Relaxed surfaces of ZnMg3O4 (R-3m)

Miller indices refer to the conventional cell with roughly a = 3.0 Å, c = 29.2 Å. A slab's termination, or an adsorbate's site, needn't be the most stable one. Unless it was free, the lattice is the bulk crystal's, which may come from another functional.

A (01-18) slab (15 Mg, 20 O and 5 Zn atoms), relaxed in r2SCAN:
40
Lattice="2.9865 0 0 0 11.9314 0 0 0 22.8074" pbc="T T F"
O 0 2.958 7.13
Mg 1.493 1.469 7.199
Zn 1.493 4.464 7.195
O 0 5.965 7.17
Mg 1.493 7.448 7.211
O 0 8.929 7.172
Mg 1.493 10.42 7.215
O 0 11.911 7.166
O 1.493 1.441 9.27
Zn 0 2.968 9.277
O 1.493 4.487 9.321
Mg 0 5.948 9.288
O 1.493 7.437 9.296
Mg 0 8.925 9.295
O 1.493 10.414 9.296
Mg 0 11.905 9.289
Zn 1.493 1.466 11.404
O 0 2.987 11.424
Mg 1.493 4.456 11.406
O 0 5.946 11.407
Mg 1.493 7.432 11.404
O 0 8.917 11.4
Mg 1.493 10.408 11.401
O 0 11.876 11.383
O 1.493 1.491 13.538
Mg 0 2.958 13.519
O 1.493 4.45 13.511
Mg 0 5.938 13.513
O 1.493 7.427 13.512
Mg 0 8.915 13.519
O 1.493 10.376 13.486
Zn 0 11.895 13.53
Mg 1.493 1.463 15.608
O 0 2.952 15.642
Mg 1.493 4.443 15.592
O 0 5.934 15.636
Mg 1.493 7.415 15.596
O 0 8.899 15.637
Zn 1.493 10.399 15.612
O 0 11.905 15.678

A (0 1 -1 11) slab (36 Mg, 48 O and 12 Zn atoms), relaxed in r2SCAN:
96
Lattice="5.9729 0 0 1.4932 13.5913 0 0 0 25.4363" pbc="T T F"
Zn 5.973 0.539 7.248
O 1.44 1.725 7.386
O 4.532 1.724 7.385
Mg 2.986 2.973 7.599
Mg 5.972 3.142 7.681
O 1.499 4.519 7.871
O 4.473 4.518 7.871
Mg 2.987 5.917 8.136
Mg 5.972 5.948 8.142
O 1.492 7.402 8.323
O 4.479 7.399 8.322
Mg 2.984 8.829 8.576
Mg 5.975 8.836 8.578
O 1.493 10.317 8.729
O 4.478 10.287 8.73
Zn 3.025 11.739 9.038
Zn 5.934 11.74 9.038
O 1.493 13.227 9.045
O 4.48 13.201 9.289
Mg 1.556 1.152 9.39
Mg 4.416 1.152 9.389
O 2.986 2.625 9.706
O 5.972 2.634 9.727
Mg 1.498 4.096 9.943
Mg 4.474 4.096 9.944
O 2.986 5.572 10.197
O 5.972 5.575 10.195
Mg 1.494 7.035 10.413
Mg 4.478 7.034 10.412
O 2.986 8.489 10.62
O 5.972 8.49 10.62
Zn 1.494 9.989 10.862
Zn 4.479 9.98 10.874
O 2.972 11.489 11.127
O 5.988 11.489 11.126
Mg 1.494 12.946 11.344
Mg 4.479 12.94 11.329
O 1.484 0.807 11.532
O 4.489 0.809 11.536
Mg 2.985 2.279 11.78
Mg 5.974 2.279 11.763
O 1.496 3.748 12.024
O 4.476 3.749 12.029
Mg 2.985 5.221 12.255
Mg 5.974 5.219 12.251
O 1.493 6.677 12.467
O 4.48 6.674 12.473
Zn 2.982 8.178 12.719
Zn 5.977 8.177 12.718
O 1.494 9.678 12.969
O 4.48 9.681 12.963
Mg 2.985 11.136 13.185
Mg 5.975 11.134 13.182
O 1.49 12.606 13.412
O 4.483 12.605 13.407
Mg 1.493 0.484 13.673
Mg 4.481 0.484 13.656
O 2.977 1.955 13.9
O 5.983 1.957 13.904
Mg 1.492 3.409 14.092
Mg 4.481 3.415 14.107
O 2.971 4.866 14.311
O 5.988 4.866 14.309
Zn 1.493 6.365 14.574
Zn 4.48 6.375 14.562
O 2.987 7.865 14.816
O 5.973 7.866 14.816
Mg 1.493 9.32 15.024
Mg 4.481 9.321 15.024
O 2.987 10.78 15.242
O 5.973 10.783 15.239
Mg 1.489 12.258 15.494
Mg 4.485 12.259 15.492
O 1.494 0.129 15.709
O 4.48 0.138 15.73
Mg 3.05 1.611 16.047
Mg 5.91 1.612 16.046
O 4.48 3.154 16.148
O 1.493 3.128 16.391
Zn 3.026 4.615 16.398
Zn 5.935 4.616 16.399
O 1.494 6.037 16.707
O 4.481 6.067 16.707
Mg 2.985 7.519 16.858
Mg 5.976 7.525 16.86
O 1.494 8.952 17.113
O 4.48 8.956 17.114
Mg 2.988 10.407 17.294
Mg 5.973 10.438 17.3
O 1.488 11.835 17.565
O 4.487 11.837 17.565
Mg 2.987 13.213 17.755
Mg 5.973 13.382 17.837
O 2.934 1.04 18.051
O 6.026 1.039 18.051
Zn 1.493 2.225 18.188
